Relaxed structures: Pnma BaI2(100) on Fm-3m KF(100)

1 cell of BaI2(100) on 4 of KF(100), with [010] along [001]; the film is strained by −0.2% and −1.3% in the plane and +0.9% along its normal. The learned potential PET-MAD placed the film on the substrate, for up to three pairs of terminations. DFT then relaxed up to 6 Å on each side of the interface, with the rest of the substrate held and the rest of the film rigid, and the same atoms of each slab alone.

The interface (10 Ba, 28 F, 20 I and 28 K atoms), relaxed in r2SCAN+rVV10:
86
Lattice="3.7311 3.7311 0 -7.4622 7.4622 0 0 0 53.76" pbc="T T F"
K 0 0 6.699
F 1.865 1.864 6.721
K -3.731 3.731 6.699
K 0 3.731 6.699
F -1.866 5.595 6.721
F 1.865 5.595 6.721
K -3.731 7.462 6.699
F -1.866 9.326 6.721
F 0.004 0.005 9.333
K -1.857 1.873 9.345
F -3.728 3.736 9.333
F 0.004 3.736 9.333
K -5.588 5.604 9.345
K -1.857 5.604 9.345
F -3.728 7.468 9.333
K -5.588 9.335 9.345
K 0 0 11.989
F -1.866 1.866 11.989
F 1.866 1.866 11.989
K -3.731 3.731 11.989
K 0 3.731 11.989
F -5.597 5.597 11.989
F -1.866 5.597 11.989
K -3.731 7.462 11.989
F 0 0 14.627
K -1.866 1.866 14.627
K 1.866 1.866 14.627
F -3.731 3.731 14.627
F 0 3.731 14.627
K -5.597 5.597 14.627
K -1.866 5.597 14.627
F -3.731 7.462 14.627
K 0 0 17.266
F -1.866 1.866 17.266
F 1.866 1.866 17.266
K -3.731 3.731 17.266
K 0 3.731 17.266
F -5.597 5.597 17.266
F -1.866 5.597 17.266
K -3.731 7.462 17.266
K 1.86 1.865 19.882
F -0.008 3.73 19.901
F 3.72 3.735 19.932
K -1.879 5.604 19.864
K 1.85 5.603 19.938
F -3.732 7.48 19.926
F -0.014 7.468 19.925
K -5.596 5.612 19.956
F 1.832 1.876 22.439
F -1.871 5.573 22.386
K -0.022 3.732 22.504
K 3.711 3.737 22.584
F 1.843 5.597 22.634
K -3.716 7.493 22.577
K -0.023 7.474 22.588
F -5.588 5.647 22.675
I -1.978 6.418 25.691
I -4.97 9.397 25.93
Ba -5.287 5.964 27.097
Ba 0.324 4.146 27.47
I -2.93 3.659 28.331
I 0.013 0.706 29.201
I -3.12 7.57 29.786
I -0.086 4.54 30.851
Ba -3.364 4.089 31.839
Ba -5.228 9.684 31.809
I -5.681 6.405 32.798
I -1.212 1.938 33.819
I -1.85 6.301 34.313
I -4.844 9.295 35.338
Ba 0.299 4.149 36.295
Ba -5.299 6.017 36.326
I -2.978 3.697 37.281
I 0.015 0.705 38.31
I -3.082 7.537 38.798
I -0.086 4.54 39.824
Ba -3.364 4.089 40.811
Ba -5.228 9.684 40.781
I -5.681 6.405 41.77
I -1.257 1.984 42.838
I -1.851 6.313 43.443
I -4.796 9.25 44.302
Ba -5.271 5.989 45.149
Ba 0.342 4.121 45.482
I -3.062 3.796 46.699
I -0.155 0.879 46.993

The strained slab of Pnma BaI2(100) alone (10 Ba and 20 I atoms), relaxed in r2SCAN+rVV10:
30
Lattice="3.7311 3.7311 0 -7.4622 7.4622 0 0 0 34.56" pbc="T T F"
I -1.989 6.455 6.603
I -4.974 9.442 6.929
Ba -5.271 6.007 8.088
Ba 0.289 4.174 8.421
I -2.949 3.681 9.3
I 0.004 0.731 10.181
I -3.126 7.592 10.758
I -0.102 4.565 11.821
Ba 2.218 2.246 12.779
Ba -3.38 4.113 12.808
I -5.697 6.429 13.768
I -1.228 1.962 14.789
I -1.866 6.325 15.283
I -4.86 9.319 16.308
Ba 0.283 4.173 17.265
Ba -5.314 6.041 17.295
I -2.994 3.722 18.251
I -0.001 0.729 19.28
I -3.097 7.561 19.768
I -0.102 4.565 20.793
Ba 2.218 2.246 21.751
Ba -3.38 4.113 21.781
I -5.697 6.429 22.74
I -1.272 2.009 23.808
I -1.867 6.338 24.413
I -4.812 9.274 25.272
Ba -5.287 6.013 26.119
Ba 0.327 4.145 26.452
I -3.078 3.821 27.669
I -0.171 0.903 27.963

The interface (10 Ba, 28 F, 20 I and 28 K atoms), relaxed in r2SCAN+rVV10:
86
Lattice="3.7311 3.7311 0 -7.4622 7.4622 0 0 0 56" pbc="T T F"
K 0 0 7.445
K -3.731 3.731 7.445
K 0 3.731 7.445
K -3.731 7.462 7.445
F 1.865 1.864 7.467
F -1.866 5.595 7.467
F 1.865 5.595 7.467
F -1.866 9.326 7.467
F 0.004 0.005 10.079
K -1.857 1.873 10.091
F -3.728 3.736 10.079
F 0.004 3.736 10.079
K -5.588 5.604 10.091
K -1.857 5.604 10.091
F -3.728 7.468 10.079
K -5.588 9.335 10.091
K 0 0 12.735
F -1.866 1.866 12.735
F 1.866 1.866 12.735
K -3.731 3.731 12.735
K 0 3.731 12.735
F -5.597 5.597 12.735
F -1.866 5.597 12.735
K -3.731 7.462 12.735
F 0 0 15.373
K -1.866 1.866 15.373
K 1.866 1.866 15.373
F -3.731 3.731 15.373
F 0 3.731 15.373
K -5.597 5.597 15.373
K -1.866 5.597 15.373
F -3.731 7.462 15.373
K 0 0 18.012
F -1.866 1.866 18.012
F 1.866 1.866 18.012
K -3.731 3.731 18.012
K 0 3.731 18.012
F -5.597 5.597 18.012
F -1.866 5.597 18.012
K -3.731 7.462 18.012
K -5.589 5.594 20.593
F -3.729 7.465 20.64
F -0.009 0.011 20.669
K -1.864 1.865 20.692
F -3.715 3.716 20.665
F 0.005 3.727 20.689
K -1.866 5.598 20.656
K -5.59 9.323 20.673
F -5.597 5.607 23.098
F 1.863 1.867 23.326
K -3.742 3.742 23.319
K -0.01 3.737 23.327
F -1.863 5.594 23.261
K -3.719 7.455 23.272
K -3.709 11.17 23.305
F 1.873 5.585 23.382
I -1.712 9.034 26.298
I -1.303 4.9 26.994
Ba -3.729 7.32 28.375
Ba 1.516 5.811 28.601
I -3.601 10.921 29.224
I -0.573 7.896 30.407
I 0.08 3.514 30.977
I -4.399 7.992 31.897
Ba 3.516 3.808 32.884
Ba -2.079 5.673 32.854
I 1.198 6.125 33.843
I -1.795 9.12 34.865
I 1.299 2.29 35.358
I -1.696 5.284 36.383
Ba -4.014 7.6 37.341
Ba 1.581 5.736 37.371
I -3.561 10.88 38.326
I -0.568 7.887 39.356
I 0.067 3.525 39.844
I -4.399 7.992 40.869
Ba -2.079 5.673 41.827
Ba 3.516 3.808 41.856
I 1.198 6.125 42.816
I -1.761 9.086 43.677
I 1.279 2.314 44.3
I -1.708 5.303 45.532
Ba -4.079 7.67 45.989
Ba 1.871 5.453 46.434
I -3.137 10.463 47.627
I 0.202 3.394 48.517

The strained slab of Pnma BaI2(100) alone (10 Ba and 20 I atoms), relaxed in r2SCAN+rVV10:
30
Lattice="3.7311 3.7311 0 -7.4622 7.4622 0 0 0 35.84" pbc="T T F"
I -1.669 8.989 6.761
I -1.268 4.856 7.661
Ba -3.705 7.293 8.846
Ba 1.539 5.78 9.271
I -3.559 10.877 9.76
I -0.569 7.887 10.983
I 0.126 3.461 11.6
I -4.382 7.967 12.461
Ba 3.534 3.784 13.448
Ba -2.062 5.649 13.418
I 1.216 6.1 14.408
I -1.777 9.095 15.429
I 1.316 2.265 15.922
I -1.678 5.259 16.948
Ba 1.599 5.712 17.935
Ba -3.997 7.575 17.905
I -3.543 10.855 18.89
I -0.55 7.862 19.92
I 0.085 3.501 20.408
I -4.382 7.967 21.433
Ba 3.534 3.784 22.42
Ba -2.062 5.649 22.391
I 1.216 6.1 23.38
I -1.743 9.061 24.241
I 1.297 2.289 24.864
I -1.691 5.278 26.096
Ba -4.062 7.646 26.553
Ba 1.889 5.429 26.998
I -3.12 10.439 28.192
I 0.22 3.37 29.081
